Relaxed surfaces of Gd3FeO6 (Cmc21)

Miller indices refer to the conventional cell with roughly a = 9.0 Å, b = 11.3 Å, c = 5.5 Å. A slab's termination, or an adsorbate's site, needn't be the most stable one. Unless it was free, the lattice is the bulk crystal's, which may come from another functional.

A (021) slab with O2H added as an adsorbate (4 Fe, 12 Gd, 1 H and 26 O atoms, net moment 39 μB), relaxed in r2SCAN+U with the first 17 atoms held:
43
Lattice="8.9739 0 0 -4.4869 7.8711 0 0 0 23.2553" pbc="T T F"
O -3.063 6.882 6.581
O 3.064 6.89 6.579
Gd 4.481 5.192 6.734
Gd 0.007 0.778 6.949
O -1.357 2.845 6.86
O 1.402 2.847 6.86
Fe 0.025 3.975 7.067
O 4.5 3.023 7.218
O 0.003 5.419 8.231
Gd -1.822 6.847 8.432
Gd 1.83 6.851 8.438
Gd 2.832 2.575 8.618
Gd 6.172 2.588 8.601
O 3.07 5.011 8.638
O 5.901 5.017 8.646
O 1.392 0.754 8.742
O 7.588 0.754 8.747
O 4.472 0.6 8.976
Fe 4.484 5.032 9.925
O 4.53 3.169 10.297
Gd 0.017 1.164 10.484
O -1.438 2.959 10.476
O 1.469 2.981 10.512
Fe 4.481 0.1 10.843
O -1.42 6.703 10.816
O 1.406 6.697 10.801
O 4.483 6.679 10.926
Gd -0.029 4.729 11.08
Gd 6.13 2.889 12.167
O 4.46 1.265 12.28
Gd 2.791 2.84 12.271
O 1.355 0.957 12.568
O 4.418 4.585 12.574
Gd -2.865 6.366 12.557
Gd 2.833 6.358 12.551
O 7.546 0.971 12.652
O -1.602 4.622 12.699
O 1.461 4.683 12.786
Fe -0.027 0.942 13.739
H 1.345 3.833 14.053
O 4.433 7.123 14.079
O 1.682 3.023 14.6
O 0.511 2.229 14.798

A (021) slab with O2H added as an adsorbate (4 Fe, 12 Gd, 1 H and 26 O atoms, net moment 37 μB), relaxed in r2SCAN+U with the first 17 atoms held:
43
Lattice="8.9739 0 0 -4.4869 7.8711 0 0 0 23.2553" pbc="T T F"
O -3.063 6.882 6.581
O 3.064 6.89 6.579
Gd 4.481 5.192 6.734
Gd 0.007 0.778 6.949
O -1.357 2.845 6.86
O 1.402 2.847 6.86
Fe 0.025 3.975 7.067
O 4.5 3.023 7.218
O 0.003 5.419 8.231
Gd -1.822 6.847 8.432
Gd 1.83 6.851 8.438
Gd 2.832 2.575 8.618
Gd 6.172 2.588 8.601
O 3.07 5.011 8.638
O 5.901 5.017 8.646
O 1.392 0.754 8.742
O 7.588 0.754 8.747
O 4.481 0.61 8.981
Fe 4.488 5.043 9.92
O 4.497 3.184 10.31
Gd -0.002 1.16 10.484
O 1.458 2.947 10.495
O -1.436 2.957 10.471
O -1.403 6.713 10.811
O 1.422 6.705 10.801
Fe 4.498 0.109 10.852
O 4.502 6.683 10.931
Gd 0.01 4.728 11.098
Gd 2.832 2.904 12.204
Gd 6.178 2.871 12.194
O 4.473 1.275 12.29
Gd -2.832 6.354 12.549
O 7.526 0.97 12.627
O 4.471 4.588 12.594
Gd 2.855 6.364 12.557
O 1.425 0.993 12.689
O -1.569 4.632 12.697
O 1.557 4.644 12.721
Fe 0.004 0.958 13.788
O 4.511 7.103 14.082
O 0.055 2.636 14.613
O -0.641 1.84 15.619
H 0.043 1.708 16.293

A (021) slab (4 Fe, 12 Gd and 24 O atoms, net moment 36 μB), relaxed in r2SCAN+U with the first 17 atoms held:
40
Lattice="8.9739 0 0 -4.4869 7.8711 0 0 0 23.2553" pbc="T T F"
O -3.063 6.882 6.581
O 3.064 6.89 6.579
Gd 4.481 5.192 6.734
Gd 0.007 0.778 6.949
O -1.357 2.845 6.86
O 1.402 2.847 6.86
Fe 0.025 3.975 7.067
O 4.5 3.023 7.218
O 0.003 5.419 8.231
Gd -1.822 6.847 8.432
Gd 1.83 6.851 8.438
Gd 2.832 2.575 8.618
Gd 6.172 2.588 8.601
O 3.07 5.011 8.638
O 5.901 5.017 8.646
O 1.392 0.754 8.742
O 7.588 0.754 8.747
O 4.479 0.593 8.995
Fe 4.487 5.053 9.927
O 4.497 3.178 10.289
Gd 0.005 1.169 10.478
O -1.434 2.978 10.457
O 1.449 2.978 10.464
O -1.41 6.682 10.836
O 1.419 6.68 10.825
Fe 4.492 0.081 10.864
O 4.497 6.694 10.95
Gd 0.003 4.721 11.127
Gd 6.144 2.876 12.149
Gd 2.826 2.878 12.166
O 4.474 1.264 12.284
O 4.472 4.583 12.547
O 1.434 1.042 12.633
O 7.495 1.024 12.632
Gd -2.846 6.335 12.591
Gd 2.856 6.324 12.593
O -1.573 4.596 12.76
O 1.554 4.603 12.767
Fe -0.021 0.906 13.717
O 4.483 7.031 14.144

A (021) slab with OH added as an adsorbate (4 Fe, 12 Gd, 1 H and 25 O atoms, net moment 39 μB), relaxed in r2SCAN+U with the first 12 atoms held:
42
Lattice="8.9739 0 0 -4.4869 7.8711 0 0 0 23.2553" pbc="T T F"
O 4.479 7.026 6.579
Fe -0.019 0.886 7.032
O 4.466 4.543 7.953
O 1.433 1.004 8.126
O 7.501 0.991 8.13
O -1.532 4.609 8.125
O 1.503 4.612 8.124
Gd -2.834 6.297 8.134
Gd 2.835 6.284 8.126
O 4.471 1.257 8.42
Gd 2.821 2.885 8.544
Gd 6.14 2.881 8.552
O 4.49 6.652 9.727
Gd -0.006 4.705 9.751
Fe 4.485 0.091 9.881
O -1.437 6.725 9.964
O 1.435 6.723 9.975
Gd -0.002 1.138 10.276
O -1.474 2.893 10.291
O 1.476 2.894 10.288
O 4.491 3.223 10.429
Fe 4.482 5.09 10.803
O 4.47 0.628 11.774
O 1.413 0.786 12.084
O 7.554 0.771 12.065
Gd 2.825 2.614 12.133
Gd 6.176 2.629 12.146
O -0.033 5.068 12.066
O 3.093 5.063 12.08
O 5.866 5.07 12.079
Gd -1.749 6.841 12.427
Gd 1.749 6.84 12.411
O 4.498 3.038 13.561
Fe 0.015 4.222 13.633
Gd -0.004 0.79 13.819
O -1.239 3.081 13.837
O 1.32 3.161 13.871
Gd 4.474 5.229 13.976
O 0.05 6.121 14.15
O -3.091 6.929 14.199
O 3.087 6.945 14.201
H 0.116 6.362 15.079

A (021) slab with OH added as an adsorbate (4 Fe, 12 Gd, 1 H and 25 O atoms, net moment 37 μB), relaxed in r2SCAN+U with the first 12 atoms held:
42
Lattice="8.9739 0 0 -4.4869 7.8711 0 0 0 23.2553" pbc="T T F"
O 4.479 7.026 6.579
Fe -0.019 0.886 7.032
O 4.466 4.543 7.953
O 1.433 1.004 8.126
O 7.501 0.991 8.13
O -1.532 4.609 8.125
O 1.503 4.612 8.124
Gd -2.834 6.297 8.134
Gd 2.835 6.284 8.126
O 4.471 1.257 8.42
Gd 2.821 2.885 8.544
Gd 6.14 2.881 8.552
O 4.49 6.641 9.73
Gd 0.002 4.712 9.771
Fe 4.521 0.097 9.879
O -1.42 6.743 9.916
O 1.451 6.714 9.981
Gd 0.006 1.14 10.265
O -1.452 2.899 10.282
O 1.489 2.918 10.309
O 4.495 3.191 10.415
Fe 4.449 5.056 10.78
O 4.48 0.594 11.789
O 1.419 0.778 12.02
O 5.858 5.047 12.017
O 7.581 0.747 12.063
O 3.093 5.021 12.099
Gd 2.881 2.566 12.152
Gd 6.238 2.624 12.155
O -0.095 5.197 12.152
Gd -1.785 6.832 12.287
Gd 1.785 6.82 12.43
O 4.571 3.024 13.554
Fe 0.203 4.164 13.64
Gd 0.067 0.791 13.812
O -1.148 3.058 13.77
O 1.414 2.941 13.95
Gd 4.558 5.212 13.962
O -3.004 6.903 14.131
O 3.175 6.919 14.23
O 0.761 5.759 14.45
H 1.556 5.886 14.992

A (021) slab with OH added as an adsorbate (4 Fe, 12 Gd, 1 H and 25 O atoms, net moment 37 μB), relaxed in r2SCAN+U with the first 12 atoms held:
42
Lattice="8.9739 0 0 -4.4869 7.8711 0 0 0 23.2553" pbc="T T F"
O 4.479 7.026 6.579
Fe -0.019 0.886 7.032
O 4.466 4.543 7.953
O 1.433 1.004 8.126
O 7.501 0.991 8.13
O -1.532 4.609 8.125
O 1.503 4.612 8.124
Gd -2.834 6.297 8.134
Gd 2.835 6.284 8.126
O 4.471 1.257 8.42
Gd 2.821 2.885 8.544
Gd 6.14 2.881 8.552
Gd -0.007 4.712 9.748
O 4.487 6.643 9.733
Fe 4.488 0.092 9.881
O -1.445 6.74 9.949
O 1.441 6.734 9.965
Gd 0.001 1.132 10.279
O -1.473 2.889 10.295
O 1.478 2.89 10.299
O 4.488 3.212 10.434
Fe 4.472 5.079 10.808
O 4.474 0.616 11.785
O -0.037 5.125 12.021
O 1.417 0.766 12.079
O 7.557 0.763 12.071
Gd 2.83 2.588 12.141
Gd 6.179 2.614 12.148
O 3.083 5.043 12.089
O 5.861 5.06 12.077
Gd -1.745 6.822 12.421
Gd 1.749 6.832 12.415
O 4.505 3.023 13.569
Fe 0.041 4.196 13.587
Gd 0.006 0.771 13.829
O -1.244 3.055 13.861
O 1.326 3.072 13.925
Gd 4.479 5.218 13.983
O 0.077 6.079 14.228
O -3.084 6.909 14.199
O 3.091 6.927 14.202
H 0.152 6.338 15.151

A (021) slab with OH added as an adsorbate (4 Fe, 12 Gd, 1 H and 25 O atoms, net moment 37 μB), relaxed in r2SCAN+U with the first 12 atoms held:
42
Lattice="8.9739 0 0 -4.4869 7.8711 0 0 0 23.2553" pbc="T T F"
O 4.479 7.026 6.579
Fe -0.019 0.886 7.032
O 4.466 4.543 7.953
O 1.433 1.004 8.126
O 7.501 0.991 8.13
O -1.532 4.609 8.125
O 1.503 4.612 8.124
Gd -2.834 6.297 8.134
Gd 2.835 6.284 8.126
O 4.471 1.257 8.42
Gd 2.821 2.885 8.544
Gd 6.14 2.881 8.552
O 4.49 6.643 9.729
Gd -0.001 4.711 9.767
Fe 4.516 0.097 9.876
O -1.425 6.745 9.916
O 1.447 6.715 9.977
Gd 0.006 1.143 10.264
O -1.453 2.899 10.282
O 1.488 2.917 10.309
O 4.497 3.193 10.415
Fe 4.451 5.058 10.78
O 4.477 0.595 11.784
O 1.419 0.781 12.024
O 5.855 5.051 12.02
O 7.579 0.749 12.059
O 3.089 5.021 12.092
O -0.102 5.189 12.127
Gd 2.88 2.57 12.151
Gd 6.231 2.623 12.15
Gd -1.784 6.834 12.294
Gd 1.786 6.821 12.417
O 4.566 3.026 13.556
Fe 0.192 4.168 13.619
Gd 0.064 0.792 13.809
O -1.148 3.055 13.756
O 1.414 2.961 13.949
Gd 4.549 5.216 13.963
O -3.006 6.904 14.135
O 3.173 6.927 14.221
O 0.721 5.786 14.409
H 1.469 5.902 15.012

A (021) slab with O added as an adsorbate (4 Fe, 12 Gd and 25 O atoms, net moment 38 μB), relaxed in r2SCAN+U with the first 12 atoms held:
41
Lattice="8.9739 0 0 -4.4869 7.8711 0 0 0 23.2553" pbc="T T F"
O 4.479 7.026 6.579
Fe -0.019 0.886 7.032
O 4.466 4.543 7.953
O 1.433 1.004 8.126
O 7.501 0.991 8.13
O -1.532 4.609 8.125
O 1.503 4.612 8.124
Gd -2.834 6.297 8.134
Gd 2.835 6.284 8.126
O 4.471 1.257 8.42
Gd 2.821 2.885 8.544
Gd 6.14 2.881 8.552
Gd -0.004 4.71 9.736
O 4.489 6.649 9.727
Fe 4.49 0.092 9.887
O -1.436 6.73 9.955
O 1.439 6.727 9.971
Gd -0.004 1.139 10.278
O -1.474 2.899 10.29
O 1.473 2.898 10.288
O 4.486 3.221 10.433
Fe 4.474 5.091 10.811
O 4.472 0.604 11.796
O -0.019 5.095 12.026
O 1.418 0.778 12.07
O 7.551 0.778 12.069
Gd 2.824 2.614 12.137
O 3.086 5.066 12.086
O 5.865 5.074 12.076
Gd 6.178 2.639 12.155
Gd -1.756 6.839 12.426
Gd 1.752 6.845 12.431
O 4.496 3.045 13.553
Fe 0.025 4.292 13.61
Gd 0.003 0.802 13.823
O -1.237 3.121 13.824
O 1.287 3.13 13.834
Gd 4.476 5.237 13.995
O -3.096 6.938 14.181
O 3.1 6.954 14.187
O 0.059 5.844 14.268

A (021) slab with O2H added as an adsorbate (4 Fe, 12 Gd, 1 H and 26 O atoms, net moment 37 μB), relaxed in r2SCAN+U with the first 12 atoms held:
43
Lattice="8.9739 0 0 -4.4869 7.8711 0 0 0 23.2553" pbc="T T F"
O 4.479 7.026 6.579
Fe -0.019 0.886 7.032
O 4.466 4.543 7.953
O 1.433 1.004 8.126
O 7.501 0.991 8.13
O -1.532 4.609 8.125
O 1.503 4.612 8.124
Gd -2.834 6.297 8.134
Gd 2.835 6.284 8.126
O 4.471 1.257 8.42
Gd 2.821 2.885 8.544
Gd 6.14 2.881 8.552
O 4.495 6.633 9.732
Gd -0.005 4.703 9.784
Fe 4.499 0.101 9.87
O -1.431 6.745 9.916
O 1.451 6.729 9.973
Gd 0.008 1.136 10.252
O -1.462 2.886 10.3
O 1.473 2.926 10.299
O 4.474 3.205 10.396
Fe 4.473 5.052 10.786
O 4.495 0.58 11.782
O 1.437 0.764 11.98
O 5.874 5.005 12.037
O 7.613 0.687 12.071
Gd 2.851 2.573 12.149
O 3.131 5.081 12.131
O -0.028 5.269 12.135
Gd 6.232 2.576 12.194
Gd -1.803 6.811 12.288
Gd 1.738 6.819 12.331
O 4.542 3.028 13.556
Fe 0.069 4.123 13.654
Gd 0.109 0.909 13.782
O -1.298 2.927 13.848
O 1.407 2.88 13.831
Gd 4.544 5.154 13.96
O -3.1 6.904 14.098
O 3.038 6.969 14.38
O 0.5 5.848 14.541
H 2.4 6.814 15.109
O 1.012 5.894 15.763

A (021) slab with O2H added as an adsorbate (4 Fe, 12 Gd, 1 H and 26 O atoms, net moment 39 μB), relaxed in r2SCAN+U with the first 12 atoms held:
43
Lattice="8.9739 0 0 -4.4869 7.8711 0 0 0 23.2553" pbc="T T F"
O 4.479 7.026 6.579
Fe -0.019 0.886 7.032
O 4.466 4.543 7.953
O 1.433 1.004 8.126
O 7.501 0.991 8.13
O -1.532 4.609 8.125
O 1.503 4.612 8.124
Gd -2.834 6.297 8.134
Gd 2.835 6.284 8.126
O 4.471 1.257 8.42
Gd 2.821 2.885 8.544
Gd 6.14 2.881 8.552
O 4.49 6.646 9.73
Gd -0.006 4.704 9.766
Fe 4.487 0.096 9.877
O -1.44 6.732 9.951
O 1.433 6.722 9.962
Gd 0.008 1.141 10.27
O -1.463 2.895 10.291
O 1.48 2.909 10.294
O 4.499 3.207 10.417
Fe 4.487 5.07 10.791
O 4.479 0.602 11.778
O 1.42 0.78 12.051
O 7.581 0.755 12.063
Gd 2.85 2.594 12.133
O 3.107 5.053 12.08
O 5.869 5.051 12.059
O -0.064 5.161 12.121
Gd 6.213 2.629 12.169
Gd -1.776 6.837 12.372
Gd 1.772 6.831 12.354
O 4.524 3.037 13.55
Fe 0.068 4.186 13.656
Gd 0.023 0.812 13.816
O -1.208 3.031 13.837
O 1.354 3.065 13.845
Gd 4.486 5.211 13.978
O 0.415 5.942 14.237
O -3.091 6.912 14.15
O 3.067 6.938 14.25
H 1.86 6.499 15.246
O 0.972 6.099 15.539
